Relaxed structures from a DFT study of CH2OH adsorbed on Ru(0001)

They can include metastable forms and reference structures, such as a clean host or a free molecule. Learned potentials proposed many of the starting structures, and made any amorphous part.

A slab (CH3ORu64), relaxed in rev-vdW-DF2 with the first 32 atoms held:
69
Lattice="10.8425 0 0 -5.4212 9.3898 0 0 0 22.5" pbc="T T F"
Ru 0 1.565 6
Ru 2.711 1.565 6
Ru 5.421 1.565 6
Ru 8.132 1.565 6
Ru -1.355 3.912 6
Ru 1.355 3.912 6
Ru 4.066 3.912 6
Ru 6.777 3.912 6
Ru -2.711 6.26 6
Ru 0 6.26 6
Ru 2.711 6.26 6
Ru 5.421 6.26 6
Ru -4.066 8.607 6
Ru -1.355 8.607 6
Ru 1.355 8.607 6
Ru 4.066 8.607 6
Ru 1.355 0.783 8.138
Ru 4.066 0.783 8.138
Ru 6.777 0.783 8.138
Ru 9.487 0.783 8.138
Ru 0 3.13 8.138
Ru 2.711 3.13 8.138
Ru 5.421 3.13 8.138
Ru 8.132 3.13 8.138
Ru -1.355 5.477 8.138
Ru 1.355 5.477 8.138
Ru 4.066 5.477 8.138
Ru 6.777 5.477 8.138
Ru -2.711 7.825 8.138
Ru 0 7.825 8.138
Ru 2.711 7.825 8.138
Ru 5.421 7.825 8.138
Ru 0.014 1.554 10.26
Ru 2.713 1.558 10.259
Ru 5.428 1.562 10.271
Ru 8.138 1.561 10.271
Ru -1.348 3.916 10.28
Ru 1.359 3.912 10.268
Ru 4.077 3.913 10.27
Ru 6.787 3.906 10.271
Ru -2.702 6.254 10.275
Ru 0.006 6.256 10.267
Ru 2.712 6.255 10.27
Ru 5.427 6.258 10.269
Ru -4.056 8.602 10.252
Ru -1.35 8.604 10.266
Ru 1.36 8.604 10.268
Ru 4.076 8.603 10.267
Ru 4.075 0.781 12.329
Ru 6.772 0.779 12.335
Ru 9.454 0.761 12.317
Ru 5.428 3.128 12.333
Ru 8.118 3.13 12.329
Ru 2.757 3.156 12.312
Ru -1.362 5.503 12.334
Ru 1.368 5.492 12.333
Ru 4.067 5.482 12.334
Ru 6.779 5.476 12.332
Ru -2.703 7.825 12.33
Ru 0.001 7.823 12.337
Ru 2.712 7.824 12.331
Ru 5.423 7.812 12.325
Ru 1.351 0.814 12.401
Ru 0.004 3.12 12.359
C 0.96 1.331 14.426
O 0.314 2.664 14.5
H 0.982 3.325 14.776
H 0.239 0.638 14.883
H 1.885 1.353 15.02

A slab (CH3ORu64), relaxed in rev-vdW-DF2 with the first 32 atoms held:
69
Lattice="10.8425 0 0 -5.4212 9.3898 0 0 0 22.5" pbc="T T F"
Ru 0 1.565 6
Ru 2.711 1.565 6
Ru 5.421 1.565 6
Ru 8.132 1.565 6
Ru -1.355 3.912 6
Ru 1.355 3.912 6
Ru 4.066 3.912 6
Ru 6.777 3.912 6
Ru -2.711 6.26 6
Ru 0 6.26 6
Ru 2.711 6.26 6
Ru 5.421 6.26 6
Ru -4.066 8.607 6
Ru -1.355 8.607 6
Ru 1.355 8.607 6
Ru 4.066 8.607 6
Ru 1.355 0.783 8.138
Ru 4.066 0.783 8.138
Ru 6.777 0.783 8.138
Ru 9.487 0.783 8.138
Ru 0 3.13 8.138
Ru 2.711 3.13 8.138
Ru 5.421 3.13 8.138
Ru 8.132 3.13 8.138
Ru -1.355 5.477 8.138
Ru 1.355 5.477 8.138
Ru 4.066 5.477 8.138
Ru 6.777 5.477 8.138
Ru -2.711 7.825 8.138
Ru 0 7.825 8.138
Ru 2.711 7.825 8.138
Ru 5.421 7.825 8.138
Ru -1.355 3.91 10.242
Ru 0.001 1.567 10.269
Ru 2.725 1.557 10.26
Ru 5.423 1.56 10.27
Ru 8.145 1.563 10.266
Ru 1.352 3.906 10.268
Ru 4.081 3.909 10.279
Ru 6.782 3.905 10.273
Ru 0.006 6.249 10.268
Ru -2.7 6.259 10.274
Ru 2.72 6.252 10.267
Ru 5.424 6.256 10.272
Ru -4.055 8.59 10.275
Ru -1.349 8.606 10.268
Ru 1.365 8.603 10.267
Ru 4.078 8.604 10.265
Ru 1.356 0.755 12.337
Ru 4.1 0.768 12.326
Ru 6.781 0.78 12.333
Ru 9.46 0.769 12.325
Ru 5.45 3.124 12.333
Ru 8.146 3.125 12.328
Ru -1.348 5.472 12.329
Ru 1.36 5.518 12.328
Ru 4.078 5.486 12.332
Ru 6.781 5.476 12.332
Ru -2.69 7.799 12.331
Ru 0.004 7.828 12.329
Ru 2.722 7.829 12.33
Ru 5.417 7.806 12.33
Ru 0.061 3.128 12.401
Ru 2.7 3.152 12.358
C 1.212 2.756 14.175
H 2.302 3.084 14.324
O 1.263 1.32 14.507
H 0.353 1.04 14.747
H 0.693 3.312 14.973

A slab (CH3ORu64), relaxed in rev-vdW-DF2 with the first 32 atoms held:
69
Lattice="10.8425 0 0 -5.4212 9.3898 0 0 0 22.5" pbc="T T F"
Ru 0 1.565 6
Ru 2.711 1.565 6
Ru 5.421 1.565 6
Ru 8.132 1.565 6
Ru -1.355 3.912 6
Ru 1.355 3.912 6
Ru 4.066 3.912 6
Ru 6.777 3.912 6
Ru -2.711 6.26 6
Ru 0 6.26 6
Ru 2.711 6.26 6
Ru 5.421 6.26 6
Ru -4.066 8.607 6
Ru -1.355 8.607 6
Ru 1.355 8.607 6
Ru 4.066 8.607 6
Ru 1.355 0.783 8.138
Ru 4.066 0.783 8.138
Ru 6.777 0.783 8.138
Ru 9.487 0.783 8.138
Ru 0 3.13 8.138
Ru 2.711 3.13 8.138
Ru 5.421 3.13 8.138
Ru 8.132 3.13 8.138
Ru -1.355 5.477 8.138
Ru 1.355 5.477 8.138
Ru 4.066 5.477 8.138
Ru 6.777 5.477 8.138
Ru -2.711 7.825 8.138
Ru 0 7.825 8.138
Ru 2.711 7.825 8.138
Ru 5.421 7.825 8.138
Ru -2.709 6.258 10.245
Ru 0.011 1.547 10.274
Ru 2.717 1.564 10.267
Ru 5.431 1.561 10.267
Ru 8.143 1.562 10.266
Ru -1.355 3.915 10.264
Ru 1.369 3.903 10.262
Ru 4.068 3.908 10.268
Ru 6.791 3.91 10.271
Ru -0.004 6.254 10.269
Ru 2.726 6.256 10.278
Ru 5.429 6.252 10.273
Ru -4.055 8.605 10.273
Ru -1.349 8.597 10.268
Ru 1.364 8.599 10.267
Ru 4.069 8.605 10.273
Ru 1.377 0.758 12.332
Ru 4.069 0.787 12.331
Ru 6.785 0.784 12.329
Ru 9.485 0.759 12.328
Ru 0 3.103 12.334
Ru 2.745 3.114 12.326
Ru 5.423 3.127 12.333
Ru 8.108 3.122 12.327
Ru 4.093 5.471 12.333
Ru 6.788 5.474 12.328
Ru -2.704 7.821 12.328
Ru 2.722 7.832 12.332
Ru 5.426 7.824 12.332
Ru 0.006 7.867 12.329
Ru -1.292 5.471 12.4
Ru 1.347 5.503 12.357
C -0.143 5.092 14.178
H 0.932 5.465 14.331
O -0.15 3.649 14.478
H 0.685 3.396 14.924
H -0.704 5.629 14.961

A slab (CH3ORu64), relaxed in rev-vdW-DF2 with the first 32 atoms held:
69
Lattice="10.8425 0 0 -5.4212 9.3898 0 0 0 22.5" pbc="T T F"
Ru 0 1.565 6
Ru 2.711 1.565 6
Ru 5.421 1.565 6
Ru 8.132 1.565 6
Ru -1.355 3.912 6
Ru 1.355 3.912 6
Ru 4.066 3.912 6
Ru 6.777 3.912 6
Ru -2.711 6.26 6
Ru 0 6.26 6
Ru 2.711 6.26 6
Ru 5.421 6.26 6
Ru -4.066 8.607 6
Ru -1.355 8.607 6
Ru 1.355 8.607 6
Ru 4.066 8.607 6
Ru 1.355 0.783 8.138
Ru 4.066 0.783 8.138
Ru 6.777 0.783 8.138
Ru 9.487 0.783 8.138
Ru 0 3.13 8.138
Ru 2.711 3.13 8.138
Ru 5.421 3.13 8.138
Ru 8.132 3.13 8.138
Ru -1.355 5.477 8.138
Ru 1.355 5.477 8.138
Ru 4.066 5.477 8.138
Ru 6.777 5.477 8.138
Ru -2.711 7.825 8.138
Ru 0 7.825 8.138
Ru 2.711 7.825 8.138
Ru 5.421 7.825 8.138
Ru 4.066 3.91 10.242
Ru 0.002 1.56 10.27
Ru 2.724 1.563 10.266
Ru 5.423 1.567 10.269
Ru 8.146 1.556 10.259
Ru -1.341 3.908 10.28
Ru 1.361 3.905 10.273
Ru 6.773 3.906 10.268
Ru 5.427 6.249 10.268
Ru -2.702 6.252 10.267
Ru 0.003 6.256 10.272
Ru 2.721 6.259 10.274
Ru -4.056 8.603 10.267
Ru -1.343 8.604 10.265
Ru 1.366 8.59 10.275
Ru 4.073 8.606 10.268
Ru 1.36 0.78 12.333
Ru 4.04 0.77 12.325
Ru 6.777 0.754 12.337
Ru 9.522 0.768 12.326
Ru 0.029 3.124 12.333
Ru 2.725 3.125 12.328
Ru -1.343 5.486 12.333
Ru 1.36 5.476 12.332
Ru 4.074 5.472 12.329
Ru 6.781 5.519 12.329
Ru -2.699 7.829 12.33
Ru -0.004 7.806 12.33
Ru 2.731 7.798 12.331
Ru 5.426 7.828 12.329
Ru 5.483 3.128 12.401
Ru 8.122 3.152 12.358
C 6.639 2.757 14.172
H 7.733 3.08 14.317
O 6.689 1.322 14.506
H 5.779 1.044 14.75
H 6.126 3.318 14.971

A slab (CH3ORu64), relaxed in rev-vdW-DF2 with the first 32 atoms held:
69
Lattice="10.8425 0 0 -5.4212 9.3898 0 0 0 22.5" pbc="T T F"
Ru 0 1.565 6
Ru 2.711 1.565 6
Ru 5.421 1.565 6
Ru 8.132 1.565 6
Ru -1.355 3.912 6
Ru 1.355 3.912 6
Ru 4.066 3.912 6
Ru 6.777 3.912 6
Ru -2.711 6.26 6
Ru 0 6.26 6
Ru 2.711 6.26 6
Ru 5.421 6.26 6
Ru -4.066 8.607 6
Ru -1.355 8.607 6
Ru 1.355 8.607 6
Ru 4.066 8.607 6
Ru 1.355 0.783 8.138
Ru 4.066 0.783 8.138
Ru 6.777 0.783 8.138
Ru 9.487 0.783 8.138
Ru 0 3.13 8.138
Ru 2.711 3.13 8.138
Ru 5.421 3.13 8.138
Ru 8.132 3.13 8.138
Ru -1.355 5.477 8.138
Ru 1.355 5.477 8.138
Ru 4.066 5.477 8.138
Ru 6.777 5.477 8.138
Ru -2.711 7.825 8.138
Ru 0 7.825 8.138
Ru 2.711 7.825 8.138
Ru 5.421 7.825 8.138
Ru 1.365 3.906 10.248
Ru 0.006 1.562 10.268
Ru 2.72 1.558 10.277
Ru 5.428 1.561 10.269
Ru 8.134 1.561 10.271
Ru -1.343 3.908 10.27
Ru 4.07 3.908 10.267
Ru 6.78 3.91 10.268
Ru 0.021 6.247 10.265
Ru -2.704 6.258 10.27
Ru 2.712 6.25 10.267
Ru 5.427 6.257 10.27
Ru -4.056 8.601 10.272
Ru -1.347 8.61 10.28
Ru 1.359 8.611 10.257
Ru 4.079 8.608 10.269
Ru 1.359 0.781 12.332
Ru 4.061 0.804 12.336
Ru 6.786 0.795 12.331
Ru 9.492 0.791 12.331
Ru 0.003 3.128 12.327
Ru 2.712 3.139 12.328
Ru 5.419 3.131 12.336
Ru 8.129 3.129 12.327
Ru -1.394 5.45 12.319
Ru 4.074 5.476 12.332
Ru 6.771 5.477 12.332
Ru -2.72 7.826 12.33
Ru 5.427 7.824 12.334
Ru 2.757 7.857 12.306
Ru 1.335 5.517 12.412
Ru 0.011 7.8 12.37
H 0.163 7.496 14.182
C 0.8 6.464 14.253
H 2.675 6.889 14.649
H 0.061 5.851 14.796
O 1.845 6.714 15.148
